Relaxed structures from a DFT study of a Si dangling bond (backed by two O and one Si) near the interface of SiO2 on Si0.75Ge0.25(110) strained to Si

They can include metastable forms and reference structures, such as a clean host or a free molecule. Learned potentials proposed many of the starting structures, and made any amorphous part.

A reaction's end (Ge24H6O73Si128, charge +1, net moment 1 μB), relaxed in r2SCAN:
231
Lattice="10.8886 0 0 0 11.5491 0 -0.1192 0.8476 31.2664" pbc="T T T"
Si 1.518 4.103 0.546
Si 1.499 0.329 0.613
Si 7.939 2.165 0.627
Si 7.974 6.08 0.628
Si 2.87 6.045 0.674
Si 1.471 7.906 0.65
Si 2.732 9.888 0.697
Si 6.643 0.218 0.848
Si 2.907 2.208 0.768
Si 6.689 4.138 0.831
Si 6.722 8.039 0.841
Si 8.084 9.938 0.802
Si 9.502 2.205 2.449
Si 0.011 0.307 2.5
Si 0.026 4.123 2.453
Si 9.503 6.027 2.459
Ge 0.022 7.954 2.566
Si 9.549 9.928 2.617
Si 4.036 6.051 2.708
Si 3.995 9.909 2.686
Si 5.354 0.25 2.776
Si 4.052 2.183 2.783
Ge 5.407 4.125 2.803
Ge 5.4 7.998 2.789
Si 1.243 0.272 4.536
Si 8.165 2.195 4.457
Si 1.29 4.161 4.486
Si 8.204 6.045 4.484
Si 6.79 0.291 4.611
Ge 2.617 2.2 4.638
Si 2.672 6.048 4.596
Si 1.305 7.945 4.602
Ge 2.648 9.904 4.627
Ge 8.188 9.905 4.594
Si 6.861 4.13 4.651
Si 6.829 7.948 4.665
Si 10.852 0.245 6.5
Ge 9.469 2.17 6.471
Si 5.471 4.143 6.546
Ge -0.019 4.15 6.488
Si 4.085 6.042 6.497
Si 9.5 6.088 6.454
Si -0.025 7.98 6.539
Si 5.46 0.258 6.552
Ge 4.078 2.208 6.582
Si 5.435 7.972 6.562
Si 4.085 9.9 6.553
Si 9.514 9.89 6.572
Ge 8.121 6.061 8.408
Ge 1.346 0.267 8.461
Si 6.792 0.266 8.482
Si 2.702 2.219 8.521
Si 8.127 2.189 8.459
Si 1.336 4.106 8.474
Si 6.776 4.1 8.483
Ge 2.717 6.048 8.463
Si 1.341 7.995 8.462
Si 6.749 8.005 8.517
Si 2.738 9.874 8.49
Si 8.144 9.897 8.488
Si 9.49 2.186 10.386
Si -0.011 4.084 10.405
Ge 5.414 4.121 10.448
Si 4.076 6.082 10.421
Ge 9.545 6.06 10.377
Si 0.016 8.018 10.411
Si 9.513 9.899 10.403
Si -0.035 11.818 10.427
Ge 5.404 11.814 10.436
Si 4.009 2.2 10.455
Si 5.427 7.985 10.471
Si 4.035 9.862 10.46
Si 8.132 2.189 12.313
Ge 2.677 6.062 12.345
Si 1.341 11.803 12.35
Si 2.676 2.182 12.385
Si 1.319 4.098 12.352
Si 6.779 4.089 12.402
Ge 8.128 6.048 12.356
Si 1.308 8.017 12.383
Si 6.744 7.991 12.427
Si 2.706 9.899 12.41
Ge 8.157 9.899 12.374
Si 6.772 11.834 12.394
Si 4.051 2.164 14.294
Ge 9.512 2.212 14.251
Si 0.004 4.144 14.301
Si 5.417 4.062 14.319
Ge 4.105 6.065 14.323
Si 9.524 6.052 14.276
Si -0.052 7.981 14.312
Ge 0.015 11.781 14.343
Si 5.424 11.823 14.322
Si 5.431 8.035 14.392
Si 4.033 9.919 14.381
Si 9.478 9.874 14.365
Ge 8.009 6.038 16.119
Si 1.463 4.097 16.159
Si 2.781 2.161 16.256
Ge 8.193 2.187 16.273
Si 6.698 4.059 16.278
Si 2.751 6.022 16.27
Ge 1.327 7.957 16.28
Si 8.092 9.908 16.268
Si 1.358 11.848 16.327
Si 6.742 11.816 16.273
Si 6.681 8.032 16.405
Si 2.721 9.924 16.378
Si 9.394 5.732 17.979
Si 0.239 4.189 18.108
H 9.498 7.363 18.099
Si 4.084 2.16 18.223
Si 9.65 2.349 18.191
Si 4.036 5.987 18.227
Si 9.419 10.092 18.18
Si 5.437 11.785 18.234
Si 5.414 4.081 18.268
Si -0.052 8.197 18.27
Si 0.01 11.884 18.273
Si 5.291 7.94 18.39
Si 3.986 9.956 18.402
O 8.524 5.421 19.313
H 3.147 2.151 19.387
O 8.61 2.703 19.418
O 1.025 4.369 19.546
O 6.431 11.741 19.546
O 6.341 4.03 19.643
O 3.083 6.012 19.57
O 8.543 10.141 19.572
O 0.861 11.617 19.655
O 6.113 7.675 19.811
O 3.078 10.223 19.768
Si 7.917 4.057 19.98
Si 1.927 5.357 20.477
Si 7.428 10.883 20.485
Si 0.26 7.929 20.592
Si 1.761 10.668 20.617
O 1.016 9.285 21.047
O 1.031 6.58 21.058
Si 6.116 8.2 21.342
O 6.659 9.725 21.306
O 8.29 4.133 21.514
O 8.091 11.921 21.523
O 2.534 4.53 21.7
O 4.633 8.231 22.003
O 1.992 11.48 21.973
O 7 7.223 22.301
O 3.137 2.118 22.597
O 4.987 4.009 22.599
Si 3.396 3.704 22.77
Si 7.726 0.859 23.026
O 6.641 2.046 23.027
Si 8.756 4.625 22.967
O 9.211 6.192 22.989
Si 2.12 1.003 23.182
O 10.003 3.747 23.461
Si 8.12 7.295 23.492
O 0.745 1.721 23.639
Si 6.116 3.444 23.634
Si 4.456 8.353 23.617
O 8.433 8.889 23.652
O 9.072 1.297 23.771
O 7.402 4.408 23.846
O 7.041 11.186 23.793
O 3.218 9.301 23.985
Si 10.246 2.314 24.189
O 4.134 6.877 24.22
O 5.84 8.94 24.236
O 2.963 4.068 24.292
Si 7.245 9.73 24.419
O 2.713 11.794 24.483
O 0.798 10.106 24.817
O 7.856 6.864 25.047
H 0.348 9.272 24.971
Si 2.396 10.281 24.985
O 5.371 3.295 25.07
Si 3.921 3.817 25.589
O 10.152 2.553 25.792
Si 3.631 6.716 25.76
O 2.027 6.973 25.856
O 7.605 9.931 25.979
O 10.313 7.181 26.121
O 9.103 4.9 26.332
O 4.028 5.255 26.332
Si 8.837 6.494 26.29
H 6.709 0.725 26.491
O 3.28 2.697 26.538
O 2.862 10.024 26.517
O 4.397 7.869 26.578
Si 0.827 7.044 26.935
Si 9.481 3.454 26.96
Si 6.782 10.906 27.003
O 5.309 10.307 27.177
Si 4.084 9.291 27.289
O 8.138 2.815 27.612
O 8.155 7.054 27.637
O 1.38 1.32 27.791
O 0.89 5.762 27.886
O 1.029 8.316 27.897
Si 2.658 2.288 27.96
O 10.485 3.594 28.224
O 7.483 10.882 28.458
O 9.87 12.04 28.547
O 2.185 3.637 28.73
O 9.694 9.438 28.705
Si 0.803 4.471 28.832
O 3.867 8.899 28.847
O 3.744 1.486 28.856
O 7.386 4.963 28.915
Si 7.459 3.364 28.981
Si 7.437 6.561 28.992
Si 0.544 12.137 28.961
O 5.937 2.845 29.065
O 5.932 7.161 29.078
Si 0.368 9.195 29.063
O 1.12 10.63 29.132
Si 8.944 10.821 29.096
Si 4.776 8 29.849
Si 4.814 2.069 29.918
O 8.313 2.919 30.299
O 8.329 6.987 30.291
O 0.664 1.347 30.39
O 0.556 4.882 30.377
O 0.483 8.523 30.526
O 3.792 6.989 30.65
O 8.881 10.91 30.704
O 5.533 0.909 30.782
H 3.564 10.751 30.83
O 4.016 3.059 30.92
O 5.521 9.011 30.865
H 5.594 5.035 30.982

A reaction's end (Ge24H6O73Si128, charge +1, net moment 1 μB), relaxed in r2SCAN:
231
Lattice="10.8886 0 0 0 11.5491 0 -0.1192 0.8476 31.2664" pbc="T T T"
Si 1.508 4.099 0.532
Si 1.493 0.327 0.603
Si 7.934 2.161 0.62
Si 7.967 6.08 0.621
Si 1.463 7.903 0.64
Si 2.864 6.039 0.667
Si 2.726 9.884 0.69
Si 6.63 0.218 0.843
Si 2.902 2.205 0.76
Si 6.683 4.137 0.824
Si 6.71 8.04 0.831
Si 8.075 9.939 0.793
Si 9.495 2.205 2.443
Si 0.021 4.12 2.444
Si 0.007 0.303 2.495
Si 9.495 6.028 2.455
Ge 0.017 7.951 2.561
Si 9.539 9.928 2.61
Si 4.028 6.052 2.703
Si 3.985 9.909 2.681
Si 5.347 0.247 2.775
Si 4.043 2.186 2.779
Ge 5.406 4.122 2.799
Ge 5.397 7.995 2.786
Si 1.236 0.275 4.531
Si 8.162 2.192 4.451
Si 1.282 4.164 4.478
Si 8.202 6.042 4.483
Si 6.782 0.293 4.609
Ge 2.615 2.197 4.639
Si 2.67 6.046 4.594
Si 1.296 7.948 4.6
Ge 2.647 9.899 4.628
Ge 8.187 9.902 4.592
Si 6.854 4.133 4.652
Si 6.821 7.951 4.665
Si 10.853 0.24 6.501
Ge 9.463 2.175 6.469
Ge -0.018 4.146 6.485
Si 5.47 4.142 6.549
Si 4.076 6.047 6.499
Si 9.493 6.092 6.457
Si -0.024 7.976 6.544
Si 5.459 0.255 6.554
Ge 4.072 2.212 6.585
Si 5.435 7.968 6.567
Si 4.077 9.903 6.558
Si 9.508 9.893 6.573
Ge 8.127 6.057 8.418
Ge 1.338 0.274 8.467
Si 6.786 0.27 8.485
Si 2.703 2.217 8.529
Si 8.129 2.186 8.462
Si 1.329 4.112 8.475
Si 6.771 4.106 8.487
Ge 2.718 6.047 8.47
Si 1.332 8.001 8.476
Si 6.746 8.01 8.522
Si 2.737 9.872 8.498
Si 8.148 9.895 8.495
Si 9.485 2.191 10.391
Si -0.011 4.083 10.408
Si 4.072 6.09 10.43
Ge 9.538 6.066 10.4
Si 0.018 8.016 10.434
Si 9.508 9.904 10.416
Si -0.033 11.817 10.439
Ge 5.408 11.812 10.445
Si 4.008 2.206 10.466
Ge 5.42 4.121 10.457
Si 5.431 7.984 10.478
Si 4.029 9.869 10.47
Si 8.134 2.191 12.323
Si 2.681 2.186 12.399
Si 1.316 4.106 12.353
Si 6.778 4.099 12.417
Ge 2.68 6.061 12.356
Ge 8.136 6.052 12.388
Si 1.306 8.023 12.412
Si 6.741 7.997 12.438
Si 2.708 9.898 12.424
Ge 8.162 9.898 12.391
Si 1.34 11.81 12.363
Si 6.772 11.841 12.405
Si 4.054 2.175 14.312
Ge 9.515 2.222 14.259
Si 5.426 4.072 14.339
Si 0.009 4.152 14.301
Ge 4.098 6.07 14.339
Si 9.526 6.067 14.316
Si 5.419 11.825 14.33
Si -0.027 7.98 14.36
Si 5.428 8.032 14.4
Si 4.03 9.922 14.396
Si 9.483 9.87 14.382
Ge 0.016 11.782 14.356
Si 1.454 4.103 16.161
Ge 8.079 6.054 16.207
Si 2.777 2.17 16.272
Ge 8.201 2.194 16.281
Si 6.736 4.095 16.278
Si 2.726 6.037 16.272
Si 8.08 9.909 16.269
Si 6.754 11.83 16.261
Si 1.351 11.852 16.345
Ge 1.303 7.977 16.373
Si 6.692 8.021 16.396
Si 2.711 9.924 16.384
Si 0.189 4.197 18.084
Si 9.518 5.945 18.068
Si 4.11 2.182 18.226
Si 9.665 2.33 18.194
Si 4.03 5.995 18.215
Si 9.41 9.971 18.183
Si 5.453 11.8 18.222
Si 5.438 4.111 18.252
Si 10.667 7.977 18.265
Si -0.035 11.813 18.276
Si 5.29 7.947 18.376
Si 4.003 9.976 18.39
H 3.181 2.165 19.396
O 8.618 2.758 19.392
O 8.594 5.51 19.365
O 1.048 4.342 19.497
O 6.444 11.743 19.534
O 6.381 4.114 19.609
O 3.091 6.005 19.563
O 8.522 10.103 19.567
O 0.858 11.585 19.637
O 6.105 7.679 19.8
O 3.126 10.272 19.762
Si 7.961 4.135 19.953
Si 1.912 5.344 20.444
Si 7.427 10.868 20.474
Si 0.279 7.929 20.551
Si 1.778 10.653 20.597
O 1.004 6.549 21.024
O 1.08 9.258 21.017
H 9.838 7.966 21.187
Si 6.109 8.198 21.331
O 6.639 9.728 21.306
O 8.279 4.137 21.508
O 8.095 11.902 21.516
O 2.522 4.519 21.675
O 4.625 8.221 21.995
O 1.986 11.473 21.958
O 6.993 7.224 22.295
O 3.128 2.111 22.593
O 4.975 4.001 22.585
Si 3.381 3.701 22.746
Si 7.719 0.848 23.012
O 6.628 2.031 23.008
Si 8.745 4.614 22.961
O 9.198 6.177 23.02
Si 2.112 0.992 23.166
O 9.994 3.736 23.456
Si 8.107 7.287 23.49
O 0.736 1.706 23.636
Si 6.104 3.429 23.613
Si 4.446 8.345 23.604
O 8.422 8.88 23.662
O 9.059 1.289 23.769
O 7.392 4.386 23.845
O 7.033 11.181 23.791
O 3.2 9.282 23.977
Si 10.237 2.303 24.177
O 4.132 6.87 24.216
O 5.821 8.941 24.237
O 2.951 4.069 24.273
Si 7.231 9.725 24.414
O 2.705 11.784 24.474
H 0.356 9.239 24.821
O 0.785 10.097 24.821
Si 2.385 10.272 24.97
O 5.356 3.279 25.053
O 7.828 6.862 25.05
Si 3.909 3.811 25.565
O 10.146 2.543 25.785
Si 3.624 6.706 25.751
O 2.02 6.969 25.851
O 7.583 9.928 25.98
O 10.301 7.168 26.113
O 9.086 4.893 26.331
O 4.017 5.244 26.321
Si 8.821 6.488 26.277
H 6.676 0.723 26.489
O 3.268 2.695 26.525
O 2.855 10.017 26.506
O 4.387 7.855 26.584
Si 9.473 3.447 26.946
Si 0.815 7.042 26.921
Si 6.762 10.904 26.999
O 5.296 10.296 27.2
Si 4.069 9.281 27.281
O 8.133 2.808 27.61
O 8.153 7.048 27.635
O 1.377 1.314 27.787
Si 2.652 2.288 27.945
O 0.882 5.764 27.884
O 1.012 8.312 27.891
O 10.476 3.589 28.215
O 7.472 10.892 28.455
O 9.864 12.04 28.543
O 2.176 3.632 28.726
O 9.68 9.437 28.713
O 3.737 1.489 28.849
Si 0.794 4.468 28.817
O 3.847 8.888 28.844
O 7.386 4.96 28.93
Si 7.459 3.36 28.976
Si 7.434 6.559 28.986
Si 0.538 12.133 28.953
O 5.937 2.843 29.071
O 5.928 7.156 29.081
Si 0.355 9.19 29.055
O 1.109 10.624 29.136
Si 8.932 10.825 29.087
Si 4.765 7.995 29.838
Si 4.806 2.069 29.909
O 8.312 2.913 30.299
O 8.323 6.992 30.289
O 0.657 1.343 30.386
O 0.547 4.875 30.368
O 0.475 8.517 30.521
O 3.789 6.981 30.65
O 8.87 10.921 30.699
O 5.518 0.907 30.782
H 3.561 10.752 30.824
O 4.012 3.058 30.918
O 5.506 9.007 30.861
H 5.583 5.031 30.98

A reaction's end (Ge24H6O73Si128, charge +1, net moment 1 μB), relaxed in r2SCAN:
231
Lattice="10.8886 0 0 0 11.5491 0 -0.1192 0.8476 31.2664" pbc="T T T"
Si 1.517 4.104 0.543
Si 1.497 0.328 0.612
Si 7.937 2.164 0.626
Si 7.973 6.079 0.627
Si 2.869 6.044 0.676
Si 1.469 7.906 0.654
Si 2.731 9.887 0.698
Si 6.64 0.217 0.847
Si 2.905 2.207 0.764
Si 6.687 4.137 0.83
Si 6.722 8.038 0.841
Si 8.083 9.938 0.804
Si 9.501 2.205 2.447
Si 0.01 0.307 2.5
Si 0.024 4.123 2.45
Si 9.502 6.027 2.459
Ge 0.02 7.954 2.569
Si 9.548 9.928 2.617
Si 4.036 6.052 2.708
Si 3.994 9.909 2.686
Si 5.352 0.251 2.776
Si 4.05 2.184 2.78
Ge 5.406 4.125 2.803
Ge 5.4 7.999 2.789
Si 1.242 0.274 4.535
Si 8.164 2.196 4.455
Si 1.289 4.162 4.483
Si 8.203 6.046 4.485
Si 6.789 0.293 4.609
Ge 2.616 2.202 4.636
Si 2.671 6.049 4.596
Si 1.304 7.946 4.604
Ge 2.647 9.905 4.626
Ge 8.187 9.907 4.594
Si 6.86 4.131 4.65
Si 6.829 7.949 4.665
Si 10.851 0.248 6.5
Si 5.458 0.261 6.55
Ge 9.469 2.172 6.47
Si 5.472 4.146 6.545
Ge -0.019 4.153 6.485
Si 4.085 6.045 6.495
Si 9.499 6.09 6.456
Si -0.025 7.982 6.54
Ge 4.078 2.211 6.579
Si 5.435 7.974 6.561
Si 4.084 9.902 6.552
Si 9.514 9.892 6.571
Ge 8.121 6.065 8.41
Ge 1.348 0.27 8.46
Si 6.791 0.269 8.479
Si 2.702 2.223 8.518
Si 8.127 2.192 8.457
Si 1.336 4.109 8.47
Si 6.775 4.104 8.483
Ge 2.718 6.051 8.46
Si 1.341 7.998 8.463
Si 6.748 8.008 8.516
Si 2.739 9.877 8.489
Si 8.144 9.901 8.486
Si 9.492 2.188 10.381
Si -0.013 4.089 10.398
Ge 5.415 4.126 10.448
Si 4.075 6.087 10.418
Ge 9.544 6.064 10.382
Si 0.017 8.02 10.413
Si 9.516 9.903 10.399
Si -0.031 11.822 10.427
Ge 5.404 11.818 10.433
Si 4.01 2.204 10.453
Si 5.428 7.989 10.471
Si 4.035 9.865 10.459
Si 8.136 2.191 12.308
Si 1.313 4.105 12.344
Ge 2.674 6.065 12.34
Si 2.674 2.194 12.38
Si 6.785 4.091 12.4
Ge 8.133 6.051 12.367
Si 1.306 8.023 12.387
Si 6.747 7.991 12.426
Si 2.708 9.901 12.41
Ge 8.16 9.9 12.368
Si 1.345 11.808 12.351
Si 6.776 11.837 12.389
Ge 9.513 2.22 14.248
Si 4.053 2.179 14.284
Si 5.439 4.069 14.324
Si 0.007 4.151 14.297
Ge 4.112 6.056 14.309
Si 9.523 6.056 14.295
Si -0.048 7.977 14.322
Ge 0.013 11.789 14.342
Si 5.405 11.835 14.3
Si 5.432 8.027 14.389
Si 4.038 9.916 14.379
Si 9.482 9.877 14.359
Si 2.786 2.166 16.247
Si 1.461 4.088 16.153
Ge 8.083 6.06 16.194
Si 7.997 9.935 16.193
Ge 8.192 2.2 16.268
Si 6.727 4.101 16.286
Si 2.762 6.007 16.253
Ge 1.353 7.955 16.277
Si 1.372 11.839 16.318
Si 6.698 11.866 16.259
Si 6.674 8.008 16.408
Si 2.731 9.917 16.378
Si 9.518 5.813 18.044
H 9.689 8.696 18.034
Si 0.221 4.12 18.09
Si 9.242 10.252 18.117
Si 4.079 2.191 18.22
Si 9.652 2.298 18.186
Si 4.024 5.987 18.225
Si 5.407 11.811 18.237
Si 5.433 4.103 18.266
Si -0.007 7.687 18.263
Si 0.034 11.838 18.269
Si 5.283 7.94 18.391
Si 3.991 9.959 18.401
H 3.136 2.182 19.38
O 8.626 2.708 19.406
O 8.595 5.449 19.356
O 1.022 4.308 19.533
O 3.036 6.003 19.545
O 8.476 10.214 19.544
O 6.38 4.066 19.623
O 6.369 11.78 19.577
O 0.842 11.542 19.659
O 6.107 7.683 19.812
O 3.105 10.23 19.78
Si 7.959 4.082 19.966
Si 1.906 5.309 20.463
Si 7.367 10.921 20.507
Si 0.28 7.893 20.588
Si 1.776 10.63 20.626
O 1.062 9.23 21.045
O 1.005 6.521 21.073
Si 6.107 8.199 21.344
O 6.643 9.73 21.312
O 8.289 4.104 21.517
O 8.063 11.938 21.537
O 2.544 4.495 21.678
O 4.625 8.225 22.007
O 1.975 11.461 21.976
O 6.997 7.225 22.298
O 3.14 2.094 22.598
O 4.985 3.997 22.601
Si 3.396 3.683 22.764
Si 8.754 4.618 22.96
O 9.206 6.187 22.98
Si 7.719 0.86 23.052
O 6.63 2.04 23.068
Si 2.114 0.989 23.183
O 10.001 3.744 23.467
Si 8.118 7.288 23.488
O 0.743 1.716 23.637
Si 6.112 3.45 23.646
Si 4.453 8.345 23.621
O 8.432 8.883 23.653
O 9.074 1.29 23.783
O 7.401 4.412 23.844
O 7.042 11.176 23.807
O 3.216 9.294 23.99
Si 10.247 2.312 24.194
O 4.131 6.869 24.223
O 5.838 8.931 24.238
O 2.955 4.055 24.283
Si 7.245 9.717 24.427
O 2.702 11.781 24.486
O 0.791 10.09 24.819
O 7.853 6.858 25.043
H 0.341 9.257 24.974
Si 2.388 10.269 24.99
O 5.366 3.316 25.083
Si 3.905 3.817 25.588
O 10.158 2.551 25.797
Si 3.619 6.716 25.761
O 2.017 6.987 25.85
O 7.602 9.915 25.988
O 10.306 7.181 26.121
O 9.101 4.897 26.333
O 3.996 5.253 26.337
Si 8.832 6.49 26.288
O 3.27 2.691 26.533
O 2.854 10.018 26.523
H 6.714 12.264 26.492
O 4.391 7.865 26.58
Si 0.82 7.044 26.934
Si 9.48 3.452 26.962
Si 6.779 10.898 27.006
O 5.303 10.305 27.175
Si 4.079 9.288 27.291
O 8.137 2.812 27.61
O 8.148 7.05 27.634
O 1.376 1.314 27.792
O 0.893 5.752 27.872
O 1.021 8.307 27.905
Si 2.654 2.282 27.959
O 10.481 3.592 28.228
O 7.477 10.875 28.464
O 9.865 12.035 28.546
O 2.182 3.631 28.73
O 9.688 9.432 28.71
Si 0.803 4.47 28.829
O 3.865 8.898 28.849
O 3.742 1.482 28.853
O 7.382 4.96 28.914
Si 7.457 3.361 28.979
Si 7.433 6.558 28.991
Si 0.538 12.132 28.962
O 5.935 2.84 29.062
O 5.929 7.159 29.078
Si 0.361 9.19 29.069
O 1.114 10.624 29.135
Si 8.939 10.817 29.099
Si 4.811 2.066 29.915
Si 4.775 7.998 29.851
O 8.311 2.917 30.298
O 8.327 6.984 30.289
O 0.659 1.344 30.39
O 0.559 4.89 30.372
O 0.477 8.52 30.533
O 3.79 6.988 30.651
O 8.88 10.91 30.706
O 5.531 0.907 30.781
H 3.562 10.749 30.829
O 4.013 3.057 30.916
O 5.521 9.01 30.865
H 5.591 5.035 30.981

A reaction's end (Ge24H6O73Si128, charge +1, net moment 1 μB), relaxed in HSE06:
231
Lattice="10.8886 0 0 0 11.5491 0 -0.1192 0.8476 31.2664" pbc="T T T"
Si 1.51 4.096 0.542
Si 1.5 0.324 0.628
Si 7.935 2.167 0.642
Si 7.965 6.083 0.631
Si 2.864 6.039 0.674
Si 1.467 7.904 0.655
Si 2.73 9.882 0.716
Si 2.904 2.205 0.778
Si 6.685 4.141 0.843
Si 6.707 8.04 0.843
Si 8.065 9.943 0.801
Si 6.627 0.226 0.86
Si 0.004 0.304 2.507
Si 9.496 2.208 2.459
Si 0.019 4.123 2.45
Si 9.493 6.027 2.464
Ge 0.014 7.952 2.572
Si 9.538 9.931 2.612
Si 4.026 6.052 2.711
Si 3.986 9.911 2.702
Si 5.346 0.249 2.791
Si 4.047 2.188 2.792
Ge 5.407 4.125 2.817
Ge 5.395 7.995 2.799
Si 1.232 0.275 4.539
Si 8.161 2.192 4.459
Si 1.281 4.169 4.48
Si 8.205 6.043 4.488
Si 6.782 0.295 4.618
Ge 2.611 2.199 4.647
Si 2.669 6.048 4.599
Si 1.295 7.948 4.61
Ge 2.646 9.9 4.643
Ge 8.188 9.903 4.596
Si 6.859 4.136 4.666
Si 6.824 7.949 4.675
Si 10.852 0.238 6.507
Ge 9.462 2.175 6.474
Ge -0.018 4.147 6.489
Si 4.078 6.048 6.5
Si 9.494 6.097 6.459
Si -0.024 7.978 6.549
Si 5.461 0.255 6.56
Ge 4.074 2.213 6.589
Si 5.472 4.144 6.555
Si 5.436 7.969 6.572
Si 4.081 9.904 6.567
Si 9.508 9.893 6.577
Ge 8.127 6.059 8.417
Ge 1.34 0.274 8.469
Si 6.788 0.271 8.488
Si 2.704 2.218 8.531
Si 8.128 2.186 8.465
Si 1.33 4.113 8.477
Si 6.772 4.106 8.49
Ge 2.719 6.049 8.469
Si 1.333 8.004 8.477
Si 6.745 8.014 8.525
Si 2.74 9.87 8.502
Si 8.148 9.895 8.496
Si 9.485 2.191 10.39
Si -0.01 4.08 10.407
Si 4.074 6.093 10.428
Ge 9.542 6.068 10.397
Si 0.02 8.019 10.432
Si 9.509 9.905 10.413
Si -0.034 11.817 10.438
Ge 5.407 11.811 10.445
Si 4.006 2.207 10.466
Ge 5.419 4.121 10.457
Si 5.433 7.985 10.479
Si 4.029 9.867 10.471
Si 8.135 2.191 12.317
Si 1.317 4.105 12.348
Si 2.679 2.184 12.394
Si 6.78 4.098 12.413
Ge 2.679 6.064 12.352
Ge 8.137 6.052 12.383
Si 1.306 8.027 12.408
Si 6.741 7.998 12.437
Si 2.709 9.898 12.421
Ge 8.163 9.898 12.387
Si 1.342 11.808 12.357
Si 6.772 11.842 12.403
Ge 9.52 2.223 14.249
Si 4.054 2.173 14.3
Si 5.424 4.069 14.328
Si 0.012 4.154 14.294
Ge 4.1 6.071 14.333
Si 9.531 6.069 14.306
Ge 0.018 11.779 14.348
Si 5.418 11.825 14.323
Si -0.024 7.981 14.354
Si 5.429 8.036 14.397
Si 4.03 9.923 14.39
Si 9.484 9.867 14.378
Si 1.46 4.101 16.149
Ge 8.076 6.057 16.19
Si 2.781 2.168 16.257
Ge 8.203 2.193 16.268
Si 6.741 4.093 16.257
Si 2.728 6.036 16.266
Si 8.078 9.909 16.261
Si 6.756 11.829 16.25
Si 1.357 11.852 16.332
Ge 1.302 7.976 16.368
Si 6.689 8.024 16.393
Si 2.711 9.924 16.374
Si 9.518 5.941 18.047
Si 0.194 4.2 18.069
Si 4.118 2.18 18.204
Si 9.674 2.331 18.176
Si 5.447 4.105 18.226
Si 4.039 5.986 18.203
Si 9.41 9.978 18.171
Si 5.454 11.796 18.208
Si 10.655 7.977 18.251
Si -0.03 11.816 18.256
Si 5.283 7.947 18.372
Si 4 9.978 18.378
O 8.597 5.499 19.34
H 3.192 2.171 19.372
O 8.637 2.755 19.38
O 1.049 4.345 19.48
O 6.437 11.733 19.521
O 6.394 4.098 19.577
O 3.11 5.971 19.554
O 8.53 10.124 19.555
O 0.862 11.593 19.616
O 3.125 10.288 19.747
O 6.089 7.684 19.798
Si 7.968 4.127 19.931
Si 1.917 5.338 20.429
Si 0.285 7.93 20.532
Si 7.425 10.871 20.462
Si 1.775 10.66 20.578
O 1.025 6.557 20.993
O 1.083 9.262 20.981
H 9.856 7.961 21.188
Si 6.112 8.199 21.329
O 6.65 9.722 21.289
O 8.276 4.136 21.486
O 8.078 11.907 21.51
O 2.503 4.516 21.671
O 1.959 11.472 21.947
O 4.636 8.228 22.002
O 6.996 7.227 22.291
O 3.086 2.108 22.579
O 4.95 3.975 22.572
Si 3.357 3.69 22.739
Si 8.724 4.606 22.944
Si 7.702 0.837 23.009
O 6.614 2.02 23.014
O 9.184 6.164 23.01
Si 2.079 0.986 23.157
O 9.958 3.717 23.452
Si 8.106 7.28 23.489
O 0.704 1.693 23.633
Si 6.084 3.42 23.601
Si 4.452 8.348 23.608
O 8.424 8.871 23.662
O 9.036 1.271 23.777
O 7.362 4.389 23.811
O 7.018 11.164 23.775
O 3.221 9.302 23.976
Si 10.209 2.291 24.178
O 4.11 6.881 24.216
O 5.833 8.921 24.244
O 2.94 4.058 24.267
Si 7.234 9.717 24.409
O 2.683 11.788 24.462
H 0.389 9.208 24.826
O 0.801 10.072 24.835
O 5.344 3.279 25.043
Si 2.396 10.276 24.97
O 7.841 6.855 25.05
Si 3.9 3.809 25.556
Si 3.611 6.708 25.749
O 10.121 2.54 25.784
O 2.01 6.965 25.863
O 7.596 9.939 25.966
O 10.298 7.156 26.137
O 9.072 4.887 26.339
O 4.009 5.243 26.304
Si 8.818 6.481 26.287
H 6.665 0.722 26.481
O 3.264 2.7 26.524
O 2.882 10.031 26.501
O 4.376 7.849 26.585
Si 0.813 7.044 26.94
Si 9.471 3.448 26.953
Si 6.774 10.904 26.989
O 5.321 10.275 27.203
Si 4.082 9.278 27.281
O 8.143 2.813 27.641
O 8.142 7.039 27.641
O 1.394 1.313 27.814
O 0.893 5.78 27.914
O 1.009 8.319 27.898
Si 2.662 2.296 27.95
O 10.492 3.601 28.203
O 7.497 10.903 28.435
O 9.885 12.04 28.568
O 2.184 3.639 28.723
O 9.691 9.443 28.735
O 3.759 1.511 28.848
Si 0.804 4.471 28.824
O 3.863 8.887 28.843
Si 7.471 3.367 29.004
O 7.391 4.963 28.953
Si 7.432 6.559 28.999
Si 0.556 12.13 28.976
O 5.951 2.853 29.104
O 5.927 7.15 29.095
Si 0.364 9.194 29.069
Si 8.941 10.83 29.095
O 1.123 10.623 29.153
Si 4.768 7.993 29.846
Si 4.811 2.081 29.926
O 8.321 2.927 30.327
O 8.317 6.994 30.302
O 0.674 1.331 30.41
O 0.559 4.859 30.378
O 0.489 8.523 30.533
O 3.784 6.99 30.658
O 8.843 10.924 30.702
O 5.513 0.921 30.804
O 4.004 3.061 30.93
O 5.508 8.999 30.872
H 3.568 10.751 30.855
H 5.581 5.029 31.004
